Relaxed structures: ScOBr on In2Se3-oct

In the stack, the two sheets are strained by up to about 3% to share a cell.

The stack (Br18In18O18Sc18Se27), relaxed in r2SCAN+rVV10:
99
Lattice="10.6614 0 0 -2.9181 11.8813 0 0 0 30.0777" pbc="T T F"
Se 6.796 1.302 6.998
Se 2.918 2.622 6.998
Se -0.96 3.942 6.997
Se 5.824 5.263 6.999
Se 1.945 6.582 6.999
Se -1.933 7.903 6.998
Se 4.851 9.223 6.998
Se 0.973 10.544 6.998
Se -2.905 11.863 6.998
In 4.508 0.901 8.237
In 0.63 2.22 8.236
In 7.413 3.542 8.237
In 3.535 4.861 8.237
In -0.344 6.181 8.236
In 6.44 7.501 8.239
In 2.562 8.821 8.238
In -1.316 10.142 8.238
In 5.466 11.462 8.238
Se 4.524 0.878 10.75
Se 0.645 2.199 10.748
Se 7.429 3.519 10.749
Se 3.551 4.838 10.749
Se -0.328 6.159 10.748
Se 6.456 7.48 10.749
Se -1.3 10.12 10.75
Se 2.578 8.798 10.75
Se 5.483 11.439 10.75
In 2.271 0.427 12.431
In 9.054 1.746 12.429
In 5.177 3.068 12.431
In 1.299 4.388 12.427
In 8.081 5.709 12.428
In 4.203 7.029 12.432
In 0.325 8.348 12.432
In 7.106 9.67 12.431
In 3.229 10.988 12.433
Se 10.656 0.011 13.744
Se 6.778 1.335 13.749
Se 2.9 2.649 13.747
Se 9.683 3.971 13.73
Se 5.801 5.299 13.742
Se 1.921 6.609 13.748
Se 8.701 7.932 13.738
Se 4.826 9.256 13.749
Se 0.952 10.571 13.754
Br 2.087 0.171 17.261
Br 5.639 0.168 17.265
Br 9.189 0.171 17.265
Br 2.296 4.134 17.265
Br 5.852 4.123 17.271
Br 9.403 4.132 17.283
Br -1.036 8.092 17.274
Br 2.513 8.094 17.264
Br 6.069 8.088 17.263
Sc 0.31 0.17 19.241
Sc 3.865 0.168 19.241
Sc 7.417 0.169 19.242
Sc 0.522 4.131 19.245
Sc 4.076 4.13 19.243
Sc 7.63 4.13 19.246
Sc 0.735 8.092 19.244
Sc 4.287 8.092 19.242
Sc 7.842 8.091 19.243
O 0.416 2.15 19.89
O 3.97 2.15 19.89
O 7.523 2.15 19.891
O 0.629 6.111 19.89
O 4.181 6.111 19.889
O 7.736 6.111 19.891
O 0.839 10.071 19.891
O 4.394 10.072 19.89
O 7.948 10.071 19.89
O 2.087 0.17 20.453
O 5.639 0.17 20.454
O 9.195 0.17 20.455
O 2.299 4.13 20.455
O 5.852 4.131 20.455
O 9.407 4.13 20.457
O -1.043 8.091 20.456
O 2.512 8.091 20.455
O 6.064 8.091 20.455
Sc 2.193 2.151 21.096
Sc 5.746 2.151 21.096
Sc 9.3 2.15 21.097
Sc -1.149 6.111 21.097
Sc 2.405 6.11 21.096
Sc 5.958 6.11 21.096
Sc -0.938 10.071 21.097
Sc 2.616 10.071 21.097
Sc 6.171 10.071 21.097
Br 0.416 2.15 23.077
Br 3.969 2.15 23.077
Br 7.524 2.151 23.077
Br 0.628 6.111 23.078
Br 4.182 6.111 23.077
Br 7.735 6.111 23.076
Br 0.839 10.071 23.077
Br 4.393 10.071 23.077
Br 7.947 10.071 23.078
